Relaxed structures: Fd-3m C(100) on Fm-3m K2SnCl6(100)

8 cells of C(100) on 1 of K2SnCl6(100), with [010] along [011]; the film is strained by −1.8% and −1.8% in the plane and +0.5% along its normal. The learned potential PET-MAD placed the film on the substrate, for up to three pairs of terminations. DFT then relaxed up to 6 Å on each side of the interface, with the rest of the substrate held and the rest of the film rigid, and the same atoms of each slab alone.

The interface (C128Cl24H16K8Sn4), relaxed in r2SCAN+rVV10:
180
Lattice="6.9867 0 0 0 6.9867 0 0 0 50.4" pbc="T T F"
Cl 3.451 3.485 6.945
K 3.434 0.003 7.528
Cl 5.215 1.758 9.415
Sn 3.499 3.489 9.399
Cl 5.213 5.22 9.41
Cl 1.774 1.766 9.477
Cl 1.776 5.216 9.472
Cl 3.533 3.496 11.847
K 0.007 3.494 11.893
K 3.5 6.986 11.986
Cl 6.978 6.986 11.956
Sn 0 0 14.398
Cl 1.723 1.723 14.398
Cl 5.264 1.723 14.398
Cl 1.723 5.264 14.398
Cl 5.264 5.264 14.398
Cl 0 0 16.835
K 3.493 0 16.868
K 0 3.493 16.868
Cl 3.493 3.493 16.902
Cl 1.77 1.77 19.339
Cl 5.216 1.77 19.339
Sn 3.493 3.493 19.339
Cl 1.77 5.216 19.339
Cl 5.216 5.216 19.339
Cl 3.468 3.475 21.777
K 6.984 3.515 21.758
K 3.472 0.025 21.864
Cl 0.042 0.095 21.88
Cl 5.232 5.277 24.157
Sn 6.956 0.012 24.32
Cl 5.224 1.727 24.298
Cl 1.684 5.265 24.279
Cl 1.685 1.733 24.422
K 6.858 3.574 26.172
Cl 6.852 6.873 26.789
C 2.542 1.605 29.229
C 0.794 3.347 29.243
C 5.047 4.113 29.234
C 3.303 5.865 29.235
C 4.277 6.835 29.244
C 1.57 0.633 29.251
C 6.807 2.372 29.26
C 6.02 5.087 29.258
C 3.737 1.054 29.936
C 0.363 1.166 29.936
C 1.992 2.797 29.941
C 5.6 2.917 29.939
C 0.243 4.548 29.936
C 3.85 4.666 29.936
C 5.48 6.295 29.934
C 2.104 6.411 29.934
C 6.414 0.237 30.745
C 4.668 1.986 30.747
C 2.919 3.734 30.746
C 1.174 5.478 30.746
C 2.922 0.24 30.992
C 1.177 1.988 30.996
C 6.414 3.733 30.998
C 4.665 5.475 30.993
C 5.54 1.11 31.692
C 3.791 2.858 31.693
C 2.048 4.607 31.696
C 0.303 6.353 31.692
C 2.048 1.112 31.832
C 0.299 2.858 31.834
C 5.54 4.605 31.835
C 3.795 6.353 31.83
C 1.164 0.228 32.662
C 4.678 0.249 32.662
C 2.93 1.996 32.662
C 6.401 1.974 32.661
C 1.184 3.742 32.661
C 4.655 3.719 32.661
C 2.912 5.47 32.661
C 6.426 5.491 32.661
C 0.3 1.112 33.554
C 3.794 1.112 33.554
C 2.047 2.859 33.554
C 5.54 2.859 33.554
C 0.3 4.605 33.554
C 3.794 4.605 33.554
C 2.047 6.352 33.554
C 5.54 6.352 33.554
C 2.92 0.239 34.448
C 6.414 0.239 34.448
C 1.174 1.985 34.448
C 4.667 1.985 34.448
C 2.92 3.732 34.448
C 6.414 3.732 34.448
C 1.174 5.479 34.448
C 4.667 5.479 34.448
C 2.047 1.112 35.342
C 5.54 1.112 35.342
C 0.3 2.859 35.342
C 3.794 2.859 35.342
C 2.047 4.605 35.342
C 5.54 4.605 35.342
C 0.3 6.352 35.342
C 3.794 6.352 35.342
C 1.174 0.239 36.235
C 4.667 0.239 36.235
C 2.92 1.985 36.235
C 6.414 1.985 36.235
C 1.174 3.732 36.235
C 4.667 3.732 36.235
C 2.92 5.479 36.235
C 6.414 5.479 36.235
C 0.3 1.112 37.129
C 3.794 1.112 37.129
C 2.047 2.859 37.129
C 5.54 2.859 37.129
C 0.3 4.605 37.129
C 3.794 4.605 37.129
C 2.047 6.352 37.129
C 5.54 6.352 37.129
C 2.92 0.239 38.023
C 6.414 0.239 38.023
C 1.174 1.985 38.023
C 4.667 1.985 38.023
C 2.92 3.732 38.023
C 6.414 3.732 38.023
C 1.174 5.479 38.023
C 4.667 5.479 38.023
C 2.047 1.112 38.913
C 5.54 1.112 38.913
C 0.3 2.859 38.913
C 3.793 2.859 38.913
C 2.047 4.605 38.913
C 5.54 4.605 38.913
C 0.3 6.352 38.913
C 3.793 6.352 38.913
C 1.174 0.239 39.805
C 4.667 0.239 39.805
C 2.92 1.986 39.805
C 6.414 1.986 39.805
C 1.174 3.732 39.805
C 4.667 3.732 39.805
C 2.92 5.479 39.805
C 6.414 5.479 39.805
C 0.299 1.111 40.692
C 3.792 1.111 40.692
C 2.046 2.857 40.692
C 5.539 2.857 40.692
C 0.299 4.604 40.692
C 3.792 4.604 40.692
C 2.046 6.351 40.692
C 5.539 6.351 40.692
C 2.917 0.236 41.594
C 6.411 0.236 41.594
C 1.171 1.982 41.594
C 4.664 1.982 41.594
C 2.917 3.729 41.594
C 6.411 3.729 41.594
C 1.171 5.476 41.594
C 4.664 5.476 41.594
C 2.15 1.216 42.433
C 5.644 1.216 42.433
C 0.404 2.962 42.433
C 3.897 2.962 42.433
C 2.15 4.709 42.433
C 5.644 4.709 42.433
C 0.404 6.456 42.433
C 3.897 6.456 42.433
H 1.115 0.182 42.678
H 4.609 0.182 42.678
H 2.862 1.929 42.678
H 6.355 1.929 42.678
H 1.115 3.675 42.678
H 4.609 3.675 42.678
H 2.862 5.422 42.678
H 6.355 5.422 42.678
H 1.89 0.95 43.46
H 5.384 0.95 43.46
H 0.144 2.696 43.46
H 3.637 2.696 43.46
H 1.89 4.443 43.46
H 5.384 4.443 43.46
H 0.144 6.19 43.46
H 3.637 6.19 43.46

The strained slab of Fd-3m C(100) alone (C128H16), relaxed in r2SCAN+rVV10:
144
Lattice="6.9867 0 0 0 6.9867 0 0 0 28" pbc="T T F"
C 1.547 0.626 6.876
C 2.519 1.598 6.877
C 6.788 2.372 6.876
C 0.773 3.343 6.876
C 5.042 4.117 6.878
C 6.014 5.089 6.878
C 3.293 5.867 6.877
C 4.266 6.837 6.877
C 3.721 1.053 7.569
C 0.344 1.169 7.569
C 1.976 2.8 7.57
C 5.586 2.915 7.57
C 0.231 4.545 7.57
C 3.839 4.665 7.568
C 5.469 6.292 7.57
C 2.09 6.41 7.57
C 6.398 0.239 8.38
C 4.652 1.985 8.38
C 2.909 3.732 8.378
C 1.161 5.477 8.382
C 2.906 0.238 8.628
C 1.16 1.984 8.627
C 6.4 3.733 8.628
C 4.653 5.478 8.629
C 5.526 1.113 9.33
C 3.779 2.858 9.329
C 2.034 4.602 9.329
C 0.286 6.353 9.327
C 2.033 1.111 9.467
C 0.287 2.859 9.465
C 5.527 4.606 9.468
C 3.779 6.351 9.467
C 1.149 0.228 10.296
C 4.663 0.248 10.296
C 2.916 1.994 10.296
C 6.391 1.976 10.296
C 1.169 3.741 10.296
C 4.643 3.721 10.296
C 2.896 5.468 10.296
C 6.412 5.49 10.296
C 0.286 1.112 11.188
C 3.78 1.112 11.188
C 2.033 2.858 11.188
C 5.527 2.858 11.188
C 0.286 4.605 11.188
C 3.78 4.605 11.188
C 2.033 6.352 11.188
C 5.527 6.352 11.188
C 2.906 0.238 12.082
C 6.4 0.238 12.082
C 1.16 1.985 12.082
C 4.653 1.985 12.082
C 2.906 3.732 12.082
C 6.4 3.732 12.082
C 1.16 5.478 12.082
C 4.653 5.478 12.082
C 2.033 1.112 12.976
C 5.527 1.112 12.976
C 0.286 2.858 12.976
C 3.78 2.858 12.976
C 2.033 4.605 12.976
C 5.527 4.605 12.976
C 0.286 6.352 12.976
C 3.78 6.352 12.976
C 1.16 0.238 13.87
C 4.653 0.238 13.87
C 2.906 1.985 13.87
C 6.4 1.985 13.87
C 1.16 3.732 13.87
C 4.653 3.732 13.87
C 2.906 5.478 13.87
C 6.4 5.478 13.87
C 0.286 1.112 14.764
C 3.78 1.112 14.764
C 2.033 2.858 14.764
C 5.527 2.858 14.764
C 0.286 4.605 14.764
C 3.78 4.605 14.764
C 2.033 6.352 14.764
C 5.527 6.352 14.764
C 2.906 0.238 15.658
C 6.4 0.238 15.658
C 1.16 1.985 15.658
C 4.653 1.985 15.658
C 2.906 3.732 15.658
C 6.4 3.732 15.658
C 1.16 5.478 15.658
C 4.653 5.478 15.658
C 2.033 1.111 16.547
C 5.526 1.111 16.547
C 0.286 2.858 16.547
C 3.78 2.858 16.547
C 2.033 4.605 16.547
C 5.526 4.605 16.547
C 0.286 6.352 16.547
C 3.78 6.352 16.547
C 1.16 0.238 17.44
C 4.653 0.238 17.44
C 2.906 1.985 17.44
C 6.4 1.985 17.44
C 1.16 3.732 17.44
C 4.653 3.732 17.44
C 2.906 5.478 17.44
C 6.4 5.478 17.44
C 0.285 1.11 18.327
C 3.778 1.11 18.327
C 2.032 2.857 18.327
C 5.525 2.857 18.327
C 0.285 4.604 18.327
C 3.778 4.604 18.327
C 2.032 6.35 18.327
C 5.525 6.35 18.327
C 2.903 0.235 19.229
C 6.397 0.235 19.229
C 1.157 1.982 19.229
C 4.65 1.982 19.229
C 2.903 3.728 19.229
C 6.397 3.728 19.229
C 1.157 5.475 19.229
C 4.65 5.475 19.229
C 2.136 1.215 20.068
C 5.63 1.215 20.068
C 0.39 2.962 20.068
C 3.883 2.962 20.068
C 2.136 4.709 20.068
C 5.63 4.709 20.068
C 0.39 6.455 20.068
C 3.883 6.455 20.068
H 1.101 0.182 20.312
H 4.595 0.182 20.312
H 2.848 1.928 20.312
H 6.341 1.928 20.312
H 1.101 3.675 20.312
H 4.595 3.675 20.312
H 2.848 5.422 20.312
H 6.341 5.422 20.312
H 1.877 0.949 21.094
H 5.37 0.949 21.094
H 0.13 2.696 21.094
H 3.623 2.696 21.094
H 1.877 4.443 21.094
H 5.37 4.443 21.094
H 0.13 6.189 21.094
H 3.623 6.189 21.094
